Relaxed surfaces of HfZr3C2 (P-3m1)

Miller indices refer to the conventional cell with roughly a = 6.6 Å, c = 5.4 Å. A slab's termination, or an adsorbate's site, needn't be the most stable one. Unless it was free, the lattice is the bulk crystal's, which may come from another functional.

A (12-31) slab (24 C, 12 Hf and 36 Zr atoms, net moment 0.2 μB), relaxed in r2SCAN with the first 28 atoms held:
72
Lattice="8.5566 0 0 4.3071 11.9507 0 0 0 26.88" pbc="T T F"
Zr 6.807 0.874 11.331
Zr 8.959 6.853 11.329
C 2.154 3.225 11.524
C 4.307 9.2 11.524
Zr 6.057 5.575 11.718
Zr 8.212 11.547 11.72
Hf 4.212 2.68 12.316
Zr 6.4 8.69 12.334
C 8.149 5.065 12.531
C 10.302 11.04 12.531
Zr 1.341 1.439 12.728
Hf 3.529 7.449 12.745
Zr 1.684 4.554 13.343
Zr 3.836 10.532 13.341
C 3.434 0.929 13.537
C 5.588 6.905 13.537
Zr 7.339 3.277 13.732
Zr 9.491 9.255 13.73
Zr 5.528 0.42 14.346
Hf 7.647 6.36 14.328
C 9.43 2.769 14.543
C 11.583 8.745 14.543
Zr 4.775 5.119 14.74
Hf 6.963 11.129 14.757
Zr 2.963 2.262 15.353
Zr 5.118 8.234 15.356
C 6.868 4.609 15.549
C 9.022 10.585 15.549
C 6.117 1.715 7.79
Zr 1.528 4.226 7.794
C 8.257 7.683 7.758
Zr 12.18 10.182 7.785
Zr 8.072 1.417 8.356
Hf 10.188 7.406 8.428
C 3.306 3.662 8.647
Zr 7.402 6.039 8.729
C 5.407 9.639 8.651
Hf 5.274 0.078 8.786
Zr 7.563 9.176 9.126
Zr 5.422 3.195 9.173
C 9.467 5.54 9.49
C 11.63 11.511 9.482
Zr 2.565 1.913 9.752
Zr 4.721 7.864 9.764
Zr 2.988 5.039 10.391
C 6.849 7.386 10.45
Hf 5.089 10.969 10.381
C 4.688 1.407 10.464
Hf 8.643 3.769 10.705
Zr 10.74 9.705 10.7
Zr 8.603 0.942 15.739
Zr 10.772 6.914 15.748
Zr 8.973 4.07 16.383
Hf 11.078 10.009 16.375
C 2.166 0.457 16.58
C 4.323 6.428 16.589
Hf 6.053 2.833 16.705
Zr 8.161 8.771 16.695
Zr 6.449 5.946 17.321
Zr 8.604 11.913 17.332
C 8.063 2.275 17.579
C 10.217 8.242 17.569
Zr 5.712 10.591 17.747
Zr 3.577 4.596 17.766
Hf 1.545 1.798 18.239
Zr 3.722 7.786 18.285
C 5.706 4.189 18.422
C 7.82 10.182 18.431
Hf 9.543 6.334 18.545
Zr 7.353 0.34 18.57
Zr 7.559 3.645 19.273
Zr 9.665 9.593 19.265
